Relaxed point defects in V4C3 (Cmmm)

Each is one defect in a periodic cell, named by the atoms that it adds and removes. Nearby atoms may have rearranged, and its site needn't be the most stable one. Unless it was free, the lattice is the bulk crystal's, which may come from another functional.

One interstitial O atom (C36OV48), relaxed in r2SCAN with the lattice free:
85
Lattice="-5.7696 -8.248 0 -5.7696 8.248 0 5.7696 0 -8.7478" pbc="T T T"
V -1.501 -0.002 -8.745
V 1.5 -0.002 -8.745
V 0 -6.11 -7.29
C 0 -4.121 -7.295
V 0 -2.127 -7.295
V -2.888 -1.996 -7.296
V 2.887 -1.996 -7.296
C -2.868 -0.002 -7.273
C 2.867 -0.002 -7.273
V -2.888 1.991 -7.296
V 2.887 1.991 -7.296
V 0 2.122 -7.295
C 0 4.116 -7.295
V 0 6.105 -7.29
C -1.442 -6.186 -5.84
V -4.38 -4.126 -5.838
V -1.391 -4.126 -5.838
C -4.328 -2.066 -5.84
C -1.442 -2.066 -5.836
C 1.441 -2.066 -5.836
V -7.265 -0.002 -5.834
V -4.275 -0.002 -5.834
V -1.496 -0.002 -5.842
V 1.495 -0.002 -5.842
C -4.328 2.062 -5.84
C -1.442 2.062 -5.836
C 1.441 2.062 -5.836
V -4.38 4.122 -5.838
V -1.391 4.122 -5.838
C -1.442 6.182 -5.84
V -2.888 -6.257 -4.38
C 0 -4.132 -4.381
V -5.77 -2.127 -4.381
V 0 -2.143 -4.386
V -2.882 -1.996 -4.38
C -2.902 -0.002 -4.404
C 2.902 -0.002 -4.404
V -2.882 1.991 -4.38
V -5.77 2.122 -4.381
V 0 2.138 -4.386
C 0 4.127 -4.381
V -2.888 6.252 -4.38
C -4.324 -6.181 -2.927
V -4.38 -4.123 -2.916
V -1.39 -4.13 -2.916
C -7.211 -2.06 -2.925
C -4.329 -2.06 -2.925
C -1.446 -2.071 -2.927
V -7.27 -0.002 -2.931
V -4.27 -0.002 -2.931
V -1.507 -0.002 -2.925
V 1.506 -0.002 -2.925
C -7.211 2.055 -2.925
C -4.329 2.055 -2.925
C -1.446 2.067 -2.927
V -4.38 4.118 -2.916
V -1.39 4.125 -2.916
C -4.324 6.177 -2.927
V -5.77 -6.093 -1.464
C -5.77 -4.095 -1.464
V -5.77 -2.132 -1.464
V -8.647 -2.011 -1.464
V -2.893 -2.011 -1.464
C -8.641 -0.002 -1.464
C -2.899 -0.002 -1.464
O 0 -0.002 -1.464
V -8.647 2.007 -1.464
V -2.893 2.007 -1.464
V -5.77 2.128 -1.464
C -5.77 4.09 -1.464
V -5.77 6.088 -1.464
C -4.324 -6.181 -0.001
V -7.16 -4.123 -0.012
V -4.38 -4.123 -0.012
C -7.211 -2.06 -0.003
C -4.329 -2.06 -0.003
V -10.033 -0.002 -0.003
V -1.507 -0.002 -0.003
C -7.211 2.055 -0.003
C -4.329 2.055 -0.003
C -1.446 2.067 -0.001
V -7.16 4.118 -0.012
V -4.38 4.118 -0.012
C -7.216 6.177 -0.001
C -4.324 6.177 -0.001
